Relaxed structures from a DFT study of Fe on W's site in free-standing monolayer 2H-WSe2

They can include metastable forms and reference structures, such as a clean host or a free molecule. Learned potentials proposed many of the starting structures, and made any amorphous part.

A slab (FeSe72W35, charge +2), relaxed in r2SCAN+rVV10:
108
Lattice="19.7951 0 0 -9.8975 17.143 0 0 0 19" pbc="T T F"
Se 3.295 1.902 7.829
Se 6.598 1.906 7.834
Se 9.897 1.906 7.831
Se 13.196 1.907 7.831
Se 16.5 1.904 7.826
Se -1.646 4.77 7.822
Se 1.644 4.77 7.823
Se 4.95 4.761 7.834
Se 8.248 4.762 7.834
Se 11.546 4.762 7.833
Se 14.844 4.762 7.832
Se -3.302 7.617 7.834
Se -0.001 7.622 7.834
Se 3.301 7.616 7.835
Se 6.6 7.618 7.831
Se 9.897 7.618 7.833
Se 13.194 7.618 7.831
Se -4.953 10.476 7.835
Se -1.651 10.476 7.833
Se 1.651 10.476 7.833
Se 4.952 10.476 7.834
Se 8.249 10.475 7.832
Se 11.545 10.475 7.833
Se -6.589 13.333 7.823
Se -3.297 13.332 7.834
Se 0.001 13.334 7.832
Se 3.299 13.333 7.833
Se 6.591 13.335 7.822
Se 9.898 13.339 7.827
Se -4.943 16.182 7.822
Se -1.65 16.193 7.835
Se 1.651 16.194 7.834
Se 4.946 16.184 7.821
Se 0.001 1.835 7.92
Se -8.305 16.224 7.92
Se 8.312 16.228 7.92
Fe 0.003 0.001 9.499
W 3.329 -0.001 9.501
W 6.591 0.002 9.501
W 9.898 0.006 9.5
W 13.205 0.003 9.499
W 16.471 0.001 9.498
W -1.663 2.88 9.499
W 1.663 2.881 9.5
W 4.944 2.854 9.501
W 8.248 2.856 9.5
W 11.546 2.856 9.499
W 14.85 2.855 9.499
W -0.001 5.711 9.5
W 3.297 5.706 9.501
W 6.597 5.715 9.501
W 9.897 5.714 9.5
W 13.197 5.715 9.499
W 16.496 5.707 9.499
W -1.651 8.571 9.5
W 1.65 8.571 9.5
W 4.954 8.569 9.5
W 8.247 8.572 9.5
W 11.547 8.571 9.5
W 14.84 8.569 9.5
W -3.301 11.428 9.5
W 0 11.429 9.5
W 3.301 11.429 9.499
W 6.605 11.436 9.499
W 9.896 11.435 9.5
W 13.189 11.434 9.5
W -8.234 14.261 9.5
W -4.952 14.288 9.501
W -1.648 14.287 9.5
W 1.65 14.288 9.499
W 4.953 14.29 9.498
W 8.236 14.264 9.499
Se 0 1.835 11.079
Se -8.305 16.224 11.081
Se 8.312 16.228 11.077
Se 3.295 1.902 11.172
Se 6.599 1.906 11.167
Se 9.898 1.906 11.169
Se 13.196 1.906 11.166
Se 16.499 1.903 11.171
Se -1.646 4.769 11.176
Se 1.644 4.769 11.177
Se 4.95 4.761 11.168
Se 8.248 4.762 11.167
Se 11.546 4.762 11.166
Se 14.844 4.761 11.166
Se -3.302 7.617 11.165
Se -0.001 7.622 11.166
Se 3.301 7.617 11.165
Se 6.6 7.618 11.169
Se 9.897 7.618 11.167
Se 13.194 7.618 11.169
Se -4.953 10.476 11.165
Se -1.65 10.476 11.167
Se 1.651 10.476 11.167
Se 4.953 10.477 11.165
Se 8.249 10.476 11.167
Se 11.544 10.475 11.167
Se -6.59 13.333 11.177
Se -3.296 13.332 11.166
Se 0.002 13.334 11.167
Se 3.299 13.334 11.165
Se 6.591 13.336 11.176
Se 9.897 13.339 11.172
Se -4.943 16.182 11.179
Se -1.649 16.193 11.166
Se 1.652 16.194 11.164
Se 4.947 16.185 11.176

A slab (FeSe72W35, charge +2, net moment 2 μB), relaxed in r2SCAN+rVV10:
108
Lattice="19.7951 0 0 -9.8975 17.143 0 0 0 19" pbc="T T F"
Se 3.285 1.902 7.835
Se 6.591 1.903 7.833
Se 9.898 1.905 7.83
Se 13.205 1.903 7.834
Se 16.511 1.901 7.837
Se -1.646 4.794 7.819
Se 1.647 4.795 7.818
Se 4.947 4.762 7.831
Se 8.249 4.755 7.833
Se 11.548 4.755 7.833
Se 14.849 4.762 7.833
Se -3.303 7.625 7.833
Se 0 7.639 7.833
Se 3.303 7.626 7.833
Se 6.595 7.611 7.829
Se 9.898 7.61 7.831
Se 13.201 7.611 7.829
Se -4.953 10.479 7.833
Se -1.649 10.484 7.831
Se 1.65 10.484 7.831
Se 4.953 10.479 7.833
Se 8.245 10.456 7.834
Se 11.55 10.457 7.834
Se -6.598 13.332 7.816
Se -3.306 13.336 7.837
Se 0 13.341 7.831
Se 3.307 13.336 7.839
Se 6.598 13.331 7.817
Se 9.897 13.291 7.814
Se -4.96 16.186 7.818
Se -1.654 16.194 7.836
Se 1.655 16.194 7.837
Se 4.96 16.185 7.82
Se 0 1.92 7.889
Se -8.346 16.219 7.935
Se 8.345 16.219 7.935
W 6.581 -0.001 9.499
W 9.898 0.008 9.5
W 13.215 -0.001 9.501
Fe 0 0.132 9.5
W 11.55 2.85 9.5
W -1.656 2.913 9.5
W 1.656 2.913 9.499
W 4.941 2.858 9.499
W 8.245 2.85 9.499
W 14.855 2.858 9.501
W -3.296 5.717 9.5
W 0.001 5.732 9.5
W 3.297 5.717 9.499
W 6.598 5.71 9.499
W 9.898 5.71 9.5
W 13.198 5.71 9.5
W -1.655 8.582 9.5
W 1.655 8.581 9.5
W 4.954 8.573 9.5
W 8.243 8.554 9.5
W 11.553 8.554 9.5
W 14.841 8.573 9.5
W -3.301 11.428 9.5
W 0 11.439 9.5
W 3.301 11.427 9.5
W 6.603 11.431 9.5
W 9.898 11.411 9.5
W 13.192 11.432 9.5
W 8.263 14.205 9.5
W 11.532 14.205 9.499
W -4.967 14.295 9.499
W -1.652 14.288 9.5
W 1.652 14.288 9.5
W 4.967 14.295 9.501
W -6.586 17.13 9.499
W 6.585 17.13 9.501
Se 0.001 1.919 11.11
Se -8.346 16.219 11.064
Se 8.346 16.218 11.066
Se 3.285 1.901 11.163
Se 6.591 1.903 11.166
Se 9.897 1.905 11.17
Se 13.204 1.903 11.167
Se 16.511 1.901 11.164
Se -1.645 4.795 11.181
Se 1.647 4.795 11.181
Se 4.947 4.762 11.167
Se 8.248 4.755 11.166
Se 11.547 4.755 11.167
Se 14.849 4.762 11.168
Se -3.303 7.625 11.167
Se 0 7.639 11.166
Se 3.304 7.626 11.167
Se 6.595 7.61 11.17
Se 9.898 7.61 11.168
Se 13.201 7.611 11.171
Se -4.953 10.479 11.166
Se -1.649 10.484 11.169
Se 1.649 10.484 11.169
Se 4.953 10.478 11.167
Se 8.245 10.456 11.166
Se 11.55 10.457 11.165
Se -6.598 13.332 11.183
Se -3.307 13.337 11.162
Se 0 13.341 11.169
Se 3.307 13.336 11.162
Se 6.598 13.331 11.184
Se 9.898 13.291 11.186
Se -4.96 16.186 11.18
Se -1.654 16.194 11.163
Se 1.654 16.194 11.164
Se 4.96 16.185 11.182

A slab (FeSe72W35, net moment 2 μB), relaxed in r2SCAN+rVV10:
108
Lattice="19.7951 0 0 -9.8975 17.143 0 0 0 19" pbc="T T F"
Se 3.265 1.896 7.849
Se 6.586 1.899 7.836
Se 9.898 1.899 7.834
Se 13.21 1.899 7.836
Se 16.531 1.896 7.849
Se 0 1.988 7.841
Se -1.653 4.811 7.827
Se 1.654 4.811 7.827
Se 4.942 4.756 7.834
Se 8.245 4.751 7.836
Se 11.551 4.751 7.836
Se 14.853 4.756 7.834
Se -3.302 7.634 7.833
Se 0 7.645 7.832
Se 3.302 7.634 7.833
Se 6.596 7.608 7.834
Se 9.898 7.603 7.834
Se 13.2 7.607 7.834
Se -4.951 10.476 7.833
Se -1.651 10.488 7.834
Se 1.651 10.488 7.834
Se 4.952 10.476 7.833
Se 8.243 10.452 7.836
Se 11.553 10.452 7.836
Se -6.601 13.323 7.823
Se -3.304 13.334 7.837
Se 0 13.34 7.833
Se 3.304 13.334 7.837
Se 6.601 13.323 7.824
Se 9.898 13.277 7.817
Se -4.961 16.178 7.825
Se -1.656 16.192 7.838
Se 1.656 16.192 7.838
Se 4.962 16.178 7.825
Se -8.319 16.185 7.899
Se 8.32 16.185 7.899
W 9.898 0 9.5
W 8.244 2.846 9.5
W 11.552 2.846 9.5
W -1.635 2.927 9.5
W 1.636 2.927 9.5
W 4.934 2.852 9.5
W 14.862 2.852 9.5
W -3.303 5.734 9.5
W 0 5.748 9.5
W 3.304 5.734 9.5
W 6.593 5.704 9.5
W 9.898 5.701 9.5
W 13.203 5.704 9.5
W -4.952 8.574 9.5
W -1.651 8.587 9.5
W 1.652 8.587 9.5
W 4.952 8.574 9.5
W 8.246 8.551 9.5
W 11.549 8.551 9.5
W -6.596 11.423 9.5
W -3.304 11.429 9.5
W 0 11.438 9.5
W 3.304 11.429 9.5
W 6.597 11.423 9.5
W 9.898 11.396 9.5
W 8.27 14.203 9.5
W 11.526 14.203 9.5
W -4.96 14.283 9.5
W -1.651 14.286 9.5
W 1.652 14.286 9.5
W 4.961 14.283 9.5
Fe -9.897 17.141 9.5
W -6.599 17.11 9.5
W -3.317 17.138 9.5
W 3.317 17.138 9.5
W 6.6 17.109 9.5
Se -8.319 16.185 11.101
Se 8.32 16.185 11.101
Se 3.265 1.896 11.151
Se 6.586 1.899 11.164
Se 9.898 1.899 11.166
Se 13.21 1.899 11.164
Se 16.531 1.896 11.151
Se 0 1.988 11.159
Se -1.653 4.811 11.174
Se 1.654 4.811 11.174
Se 4.942 4.756 11.166
Se 8.245 4.751 11.164
Se 11.551 4.751 11.164
Se 14.853 4.756 11.166
Se -3.302 7.634 11.167
Se 0 7.646 11.168
Se 3.302 7.634 11.167
Se 6.596 7.608 11.166
Se 9.898 7.603 11.166
Se 13.2 7.608 11.166
Se -4.951 10.476 11.167
Se -1.651 10.488 11.166
Se 1.651 10.488 11.166
Se 4.952 10.476 11.167
Se 8.243 10.452 11.164
Se 11.553 10.452 11.164
Se -6.601 13.323 11.176
Se -3.304 13.334 11.163
Se 0 13.34 11.167
Se 3.304 13.334 11.163
Se 6.601 13.323 11.176
Se 9.898 13.276 11.183
Se -4.961 16.178 11.175
Se -1.656 16.192 11.162
Se 1.656 16.192 11.162
Se 4.962 16.178 11.175

A slab (FeSe72W35, net moment 2 μB), relaxed in r2SCAN+rVV10:
108
Lattice="19.7951 0 0 -9.8975 17.143 0 0 0 19" pbc="T T F"
Se 3.274 1.89 7.845
Se 6.588 1.899 7.836
Se 9.891 1.902 7.834
Se 13.188 1.904 7.837
Se 16.473 1.921 7.821
Se -1.651 4.779 7.82
Se 1.639 4.778 7.82
Se 4.939 4.755 7.836
Se 8.24 4.757 7.837
Se 11.541 4.76 7.834
Se 14.84 4.769 7.836
Se -3.3 7.622 7.834
Se 0 7.627 7.837
Se 3.299 7.621 7.837
Se 6.594 7.614 7.834
Se 9.894 7.614 7.835
Se 13.195 7.617 7.834
Se -4.946 10.472 7.834
Se -1.645 10.478 7.834
Se 1.655 10.481 7.834
Se 4.955 10.481 7.836
Se 8.244 10.468 7.837
Se 11.551 10.465 7.836
Se -6.584 13.322 7.82
Se -3.292 13.328 7.837
Se 0.007 13.335 7.834
Se 3.311 13.339 7.84
Se 6.61 13.347 7.822
Se 9.901 13.304 7.821
Se -4.94 16.172 7.821
Se -1.648 16.189 7.837
Se 1.657 16.193 7.835
Se 4.967 16.192 7.822
Se -0.02 1.872 7.912
Se -8.286 16.188 7.911
Se 8.369 16.26 7.953
W 9.9 0 9.5
W 16.464 0.043 9.5
Fe 0.109 0.062 9.5
W 4.936 2.849 9.5
W 1.635 2.901 9.499
W 8.24 2.85 9.5
W 11.537 2.856 9.5
W 14.836 2.863 9.5
W 18.077 2.9 9.5
W -3.296 5.72 9.5
W -0.002 5.719 9.5
W 3.29 5.711 9.5
W 6.589 5.71 9.5
W 9.892 5.71 9.5
W 13.19 5.716 9.5
W -4.95 8.57 9.5
W -1.652 8.575 9.5
W 1.651 8.578 9.5
W 4.951 8.573 9.5
W 8.243 8.562 9.5
W 11.546 8.563 9.5
W -6.591 11.427 9.5
W -3.297 11.424 9.5
W 0.005 11.431 9.5
W 3.305 11.43 9.5
W 6.601 11.441 9.5
W 9.899 11.415 9.5
W 8.27 14.235 9.5
W 11.551 14.203 9.5
W -4.946 14.281 9.5
W -1.643 14.283 9.5
W 1.654 14.289 9.5
W 4.97 14.297 9.5
W -6.568 17.107 9.5
W -3.306 17.135 9.5
W 3.312 17.138 9.5
Se 8.37 16.26 11.045
Se -0.02 1.871 11.087
Se -8.286 16.188 11.088
Se 3.274 1.89 11.154
Se 6.588 1.899 11.164
Se 9.891 1.902 11.166
Se 13.188 1.904 11.163
Se 16.473 1.921 11.179
Se -1.651 4.779 11.18
Se 1.639 4.777 11.179
Se 4.939 4.755 11.164
Se 8.24 4.757 11.163
Se 11.541 4.76 11.165
Se 14.84 4.769 11.164
Se -3.3 7.622 11.166
Se 0 7.627 11.163
Se 3.299 7.621 11.163
Se 6.594 7.614 11.166
Se 9.894 7.613 11.165
Se 13.195 7.617 11.166
Se -4.946 10.472 11.166
Se -1.645 10.478 11.165
Se 1.655 10.481 11.166
Se 4.955 10.481 11.164
Se 8.244 10.468 11.163
Se 11.551 10.465 11.164
Se -6.584 13.322 11.18
Se -3.292 13.328 11.163
Se 0.007 13.335 11.166
Se 3.311 13.339 11.159
Se 6.61 13.347 11.178
Se 9.901 13.304 11.179
Se -4.941 16.173 11.179
Se -1.648 16.189 11.163
Se 1.658 16.193 11.164
Se 4.967 16.192 11.178

A slab (FeSe72W35, net moment 4 μB), relaxed in r2SCAN+rVV10:
108
Lattice="19.7951 0 0 -9.8975 17.143 0 0 0 19" pbc="T T F"
Se 6.584 1.897 7.834
Se 9.891 1.9 7.833
Se 13.195 1.902 7.836
Se 16.503 1.911 7.848
Se -1.657 4.814 7.809
Se 1.647 4.802 7.823
Se 4.937 4.752 7.837
Se 8.24 4.752 7.836
Se 11.543 4.755 7.836
Se 14.844 4.767 7.834
Se -3.302 7.632 7.834
Se 0.001 7.638 7.837
Se 3.302 7.63 7.833
Se 6.594 7.608 7.834
Se 9.894 7.606 7.834
Se 13.196 7.612 7.833
Se -4.944 10.47 7.832
Se -1.645 10.483 7.833
Se 1.654 10.485 7.833
Se 4.954 10.477 7.833
Se 8.244 10.459 7.838
Se 11.552 10.454 7.834
Se -6.581 13.307 7.823
Se -3.291 13.326 7.834
Se 0.006 13.336 7.832
Se 3.31 13.335 7.84
Se 6.608 13.333 7.824
Se 9.904 13.288 7.822
Se -8.241 16.141 7.848
Se -4.94 16.17 7.827
Se -1.649 16.188 7.836
Se 1.656 16.192 7.838
Se 4.953 16.179 7.809
Se -0.017 1.946 7.876
Se 3.257 1.888 7.853
Se 8.332 16.219 7.92
W 9.898 0 9.5
W 4.931 2.843 9.5
W 8.238 2.846 9.5
W 11.541 2.849 9.5
W 1.626 2.926 9.5
W 14.841 2.863 9.5
W -1.682 2.961 9.501
W -3.301 5.731 9.5
W -0.006 5.733 9.5
W 3.296 5.729 9.5
W 6.589 5.705 9.5
W 9.892 5.704 9.5
W 13.195 5.712 9.5
W -1.652 8.584 9.5
W 1.654 8.585 9.5
W 4.952 8.573 9.5
W 8.244 8.554 9.5
W 11.546 8.555 9.5
W 14.843 8.571 9.5
W -6.59 11.412 9.5
W -3.296 11.424 9.5
W 0.005 11.435 9.5
W 3.306 11.427 9.5
W 6.596 11.43 9.5
W 9.903 11.402 9.5
W 8.27 14.217 9.5
W 11.553 14.201 9.5
W -4.942 14.272 9.5
W -1.644 14.282 9.5
W 1.653 14.286 9.5
W 4.968 14.295 9.5
Fe -9.735 16.997 9.499
W -6.588 17.091 9.5
W -3.305 17.137 9.5
W 3.318 17.137 9.5
W 6.543 17.136 9.5
Se -0.018 1.947 11.126
Se 3.257 1.888 11.147
Se 8.333 16.219 11.078
Se 6.584 1.897 11.166
Se 9.891 1.9 11.167
Se 13.195 1.902 11.164
Se 16.502 1.911 11.153
Se -1.657 4.814 11.191
Se 1.647 4.802 11.177
Se 4.937 4.752 11.163
Se 8.24 4.752 11.164
Se 11.543 4.755 11.164
Se 14.843 4.767 11.166
Se -3.302 7.632 11.167
Se 0.001 7.639 11.164
Se 3.302 7.63 11.167
Se 6.594 7.609 11.166
Se 9.894 7.606 11.166
Se 13.196 7.612 11.167
Se -4.944 10.47 11.168
Se -1.645 10.483 11.167
Se 1.654 10.485 11.167
Se 4.954 10.477 11.167
Se 8.244 10.459 11.162
Se 11.552 10.454 11.166
Se -6.582 13.307 11.176
Se -3.291 13.326 11.166
Se 0.007 13.336 11.167
Se 3.31 13.335 11.159
Se 6.608 13.333 11.175
Se 9.904 13.288 11.177
Se -8.242 16.142 11.15
Se -4.94 16.17 11.173
Se -1.649 16.188 11.163
Se 1.656 16.192 11.162
Se 4.953 16.179 11.191

A slab (FeSe72W35, net moment 6 μB), relaxed in r2SCAN+rVV10:
108
Lattice="19.7951 0 0 -9.8975 17.143 0 0 0 19" pbc="T T F"
Se 3.268 1.886 7.85
Se 6.59 1.901 7.837
Se 9.891 1.905 7.834
Se 13.189 1.907 7.835
Se 16.493 1.913 7.848
Se -0.03 1.985 7.845
Se -1.663 4.823 7.809
Se 1.651 4.799 7.83
Se 4.941 4.756 7.837
Se 8.242 4.758 7.836
Se 11.541 4.761 7.837
Se 14.838 4.771 7.835
Se -3.302 7.634 7.834
Se 0.002 7.638 7.837
Se 3.301 7.63 7.833
Se 6.595 7.612 7.834
Se 9.894 7.614 7.836
Se 13.194 7.617 7.833
Se -4.937 10.465 7.834
Se -1.642 10.48 7.832
Se 1.653 10.482 7.833
Se 4.949 10.473 7.835
Se 8.246 10.468 7.834
Se 11.552 10.464 7.834
Se -6.551 13.29 7.808
Se -3.281 13.325 7.837
Se 0.007 13.333 7.833
Se 3.3 13.334 7.839
Se 6.582 13.32 7.814
Se 9.903 13.326 7.847
Se -8.193 16.123 7.844
Se -4.916 16.173 7.829
Se -1.639 16.187 7.833
Se 1.648 16.192 7.835
Se 4.93 16.183 7.815
Se 8.263 16.199 7.885
W 9.898 0.001 9.501
Fe 0.176 0.101 9.497
W 4.935 2.849 9.501
W 1.627 2.913 9.5
W 8.241 2.853 9.501
W 11.538 2.855 9.501
W 14.834 2.867 9.5
W -1.694 2.971 9.5
W -3.305 5.735 9.501
W -0.008 5.735 9.501
W 3.301 5.731 9.501
W 6.592 5.709 9.501
W 9.891 5.71 9.501
W 13.191 5.718 9.501
W -1.65 8.584 9.502
W 1.655 8.583 9.501
W 4.95 8.57 9.501
W 8.242 8.564 9.5
W 11.548 8.564 9.5
W 14.844 8.569 9.501
W -6.583 11.413 9.5
W -3.288 11.421 9.501
W 0.005 11.431 9.502
W 3.3 11.427 9.5
W 6.595 11.428 9.499
W 9.9 11.413 9.499
W -8.17 14.189 9.498
W 8.205 14.229 9.498
W -4.935 14.268 9.5
W -1.636 14.284 9.501
W 1.649 14.287 9.501
W 4.957 14.29 9.499
W -6.561 17.095 9.499
W -3.284 17.136 9.501
W 3.297 17.14 9.5
W 6.529 17.134 9.498
Se 3.268 1.886 11.15
Se 9.902 13.327 11.15
Se 8.263 16.199 11.11
Se 6.589 1.901 11.165
Se 9.891 1.905 11.168
Se 13.189 1.906 11.165
Se 16.493 1.911 11.151
Se -0.031 1.984 11.154
Se -1.663 4.822 11.192
Se 1.651 4.798 11.171
Se 4.941 4.755 11.165
Se 8.242 4.758 11.166
Se 11.541 4.761 11.165
Se 14.839 4.77 11.167
Se -3.303 7.633 11.169
Se 0.002 7.638 11.166
Se 3.302 7.63 11.169
Se 6.595 7.613 11.167
Se 9.893 7.614 11.165
Se 13.194 7.617 11.169
Se -4.938 10.466 11.168
Se -1.642 10.481 11.171
Se 1.653 10.482 11.169
Se 4.95 10.474 11.165
Se 8.246 10.469 11.164
Se 11.551 10.465 11.166
Se -6.553 13.291 11.191
Se -3.282 13.325 11.166
Se 0.008 13.333 11.17
Se 3.301 13.334 11.161
Se 6.583 13.32 11.183
Se -8.194 16.124 11.151
Se -4.917 16.173 11.171
Se -1.639 16.187 11.169
Se 1.649 16.192 11.166
Se 4.931 16.183 11.183

A slab (FeSe72W35, charge +1, net moment 1 μB), relaxed in r2SCAN+rVV10:
108
Lattice="19.7951 0 0 -9.8975 17.143 0 0 0 19" pbc="T T F"
Se 3.283 1.902 7.836
Se 6.591 1.904 7.835
Se 9.898 1.903 7.833
Se 13.205 1.903 7.837
Se 16.512 1.902 7.837
Se -1.647 4.793 7.823
Se 1.647 4.793 7.822
Se 4.946 4.761 7.833
Se 8.247 4.756 7.835
Se 11.549 4.756 7.836
Se 14.85 4.761 7.835
Se -3.301 7.626 7.835
Se 0 7.637 7.834
Se 3.302 7.627 7.835
Se 6.597 7.612 7.833
Se 9.898 7.608 7.833
Se 13.199 7.612 7.833
Se -4.952 10.477 7.834
Se -1.651 10.485 7.834
Se 1.652 10.485 7.835
Se 4.953 10.477 7.834
Se 8.244 10.459 7.835
Se 11.552 10.459 7.835
Se -6.599 13.331 7.818
Se -3.304 13.337 7.838
Se 0.001 13.34 7.834
Se 3.305 13.337 7.839
Se 6.599 13.331 7.82
Se 9.897 13.29 7.817
Se -4.964 16.183 7.823
Se -1.656 16.195 7.837
Se 1.657 16.195 7.838
Se 4.965 16.184 7.825
Se 0 1.907 7.896
Se -8.348 16.218 7.936
Se 8.348 16.218 7.937
W 6.579 -0.001 9.5
W 9.898 0.004 9.501
W 13.217 -0.001 9.502
Fe 0 0.125 9.5
W -1.653 2.909 9.501
W 1.654 2.909 9.5
W 4.939 2.857 9.5
W 8.247 2.851 9.5
W 11.549 2.852 9.501
W 14.857 2.857 9.502
W -3.299 5.719 9.501
W 0 5.732 9.501
W 3.3 5.719 9.5
W 6.595 5.709 9.5
W 9.898 5.707 9.5
W 13.201 5.709 9.501
W -1.652 8.581 9.501
W 1.652 8.581 9.501
W 4.953 8.572 9.5
W 8.247 8.557 9.5
W 11.549 8.557 9.5
W 14.842 8.572 9.501
W -6.6 11.431 9.5
W -3.304 11.43 9.5
W 0 11.437 9.501
W 3.305 11.43 9.501
W 6.6 11.43 9.5
W 9.898 11.405 9.5
W 8.264 14.21 9.501
W 11.531 14.21 9.499
W -4.965 14.29 9.499
W -1.651 14.29 9.5
W 1.652 14.289 9.501
W 4.965 14.289 9.501
W -6.591 17.136 9.499
W 6.592 17.136 9.502
Se 0.001 1.906 11.105
Se -8.347 16.218 11.063
Se 8.349 16.218 11.065
Se 3.284 1.902 11.164
Se 6.591 1.903 11.164
Se 9.898 1.903 11.168
Se 13.204 1.904 11.166
Se 16.512 1.902 11.166
Se -1.647 4.793 11.179
Se 1.648 4.793 11.178
Se 4.946 4.761 11.167
Se 8.246 4.756 11.165
Se 11.549 4.756 11.166
Se 14.849 4.761 11.168
Se -3.301 7.627 11.166
Se 0 7.637 11.167
Se 3.302 7.626 11.166
Se 6.597 7.612 11.168
Se 9.898 7.609 11.167
Se 13.198 7.612 11.168
Se -4.953 10.477 11.166
Se -1.651 10.485 11.167
Se 1.652 10.485 11.167
Se 4.953 10.477 11.167
Se 8.244 10.459 11.166
Se 11.552 10.459 11.165
Se -6.599 13.332 11.181
Se -3.305 13.337 11.162
Se 0 13.34 11.167
Se 3.305 13.337 11.163
Se 6.6 13.331 11.182
Se 9.898 13.29 11.183
Se -4.964 16.183 11.176
Se -1.657 16.195 11.163
Se 1.657 16.195 11.164
Se 4.965 16.184 11.177

A slab (FeSe72W35, charge +1, net moment 1 μB), relaxed in r2SCAN+rVV10:
108
Lattice="19.7951 0 0 -9.8975 17.143 0 0 0 19" pbc="T T F"
Se 3.281 1.903 7.841
Se 6.594 1.904 7.834
Se 9.898 1.905 7.833
Se 13.202 1.904 7.834
Se 16.515 1.902 7.841
Se -1.651 4.79 7.827
Se 1.652 4.791 7.826
Se 4.948 4.761 7.834
Se 8.248 4.758 7.835
Se 11.548 4.758 7.835
Se 14.848 4.76 7.834
Se -3.301 7.626 7.834
Se 0 7.632 7.835
Se 3.302 7.626 7.834
Se 6.599 7.614 7.833
Se 9.898 7.612 7.834
Se 13.197 7.614 7.833
Se -4.949 10.474 7.835
Se -1.65 10.481 7.833
Se 1.65 10.481 7.833
Se 4.949 10.474 7.835
Se 8.248 10.467 7.833
Se 11.548 10.467 7.833
Se -6.585 13.321 7.821
Se -3.297 13.332 7.835
Se 0 13.336 7.833
Se 3.297 13.332 7.835
Se 6.585 13.32 7.821
Se 9.897 13.322 7.838
Se -4.945 16.18 7.825
Se -1.651 16.193 7.836
Se 1.651 16.193 7.836
Se 4.945 16.18 7.825
Se 0.001 1.921 7.866
Se -8.279 16.188 7.884
Se 8.279 16.187 7.884
W 6.591 0 9.5
W 9.898 0.004 9.5
W 13.204 0 9.5
W -1.645 2.903 9.501
W 1.647 2.904 9.501
W 4.943 2.855 9.5
W 8.247 2.853 9.5
W 11.549 2.853 9.5
W 14.854 2.854 9.5
W -3.302 5.723 9.5
W 0 5.727 9.501
W 3.302 5.723 9.5
W 6.597 5.711 9.5
W 9.898 5.709 9.5
W 13.199 5.711 9.5
W -1.652 8.579 9.5
W 1.652 8.579 9.5
W 4.953 8.57 9.5
W 8.247 8.565 9.5
W 11.549 8.564 9.5
W 14.842 8.57 9.5
W -3.3 11.428 9.5
W 0 11.433 9.5
W 3.3 11.428 9.5
W 6.601 11.425 9.5
W 9.898 11.416 9.5
W 13.194 11.426 9.5
W -8.221 14.249 9.5
W 8.221 14.249 9.5
W -4.952 14.282 9.5
W -1.649 14.288 9.5
W 1.649 14.288 9.5
W 4.952 14.281 9.5
Fe 9.899 17.01 9.499
W -6.577 17.129 9.5
W 6.579 17.128 9.5
Se 0.001 1.923 11.138
Se -8.28 16.189 11.115
Se 8.28 16.188 11.116
Se 3.281 1.903 11.16
Se 6.594 1.904 11.166
Se 9.898 1.905 11.168
Se 13.202 1.904 11.166
Se 16.515 1.902 11.16
Se -1.652 4.79 11.175
Se 1.652 4.791 11.175
Se 4.948 4.761 11.167
Se 8.247 4.758 11.166
Se 11.548 4.758 11.166
Se 14.848 4.76 11.167
Se -3.301 7.626 11.167
Se 0 7.632 11.166
Se 3.302 7.626 11.167
Se 6.599 7.614 11.168
Se 9.898 7.612 11.166
Se 13.197 7.614 11.168
Se -4.95 10.474 11.166
Se -1.65 10.481 11.167
Se 1.65 10.481 11.167
Se 4.95 10.474 11.166
Se 8.248 10.467 11.167
Se 11.548 10.467 11.167
Se -6.585 13.321 11.179
Se -3.297 13.332 11.165
Se 0 13.336 11.167
Se 3.297 13.332 11.165
Se 6.585 13.321 11.179
Se 9.897 13.323 11.162
Se -4.945 16.18 11.175
Se -1.651 16.193 11.165
Se 1.651 16.193 11.165
Se 4.945 16.18 11.175
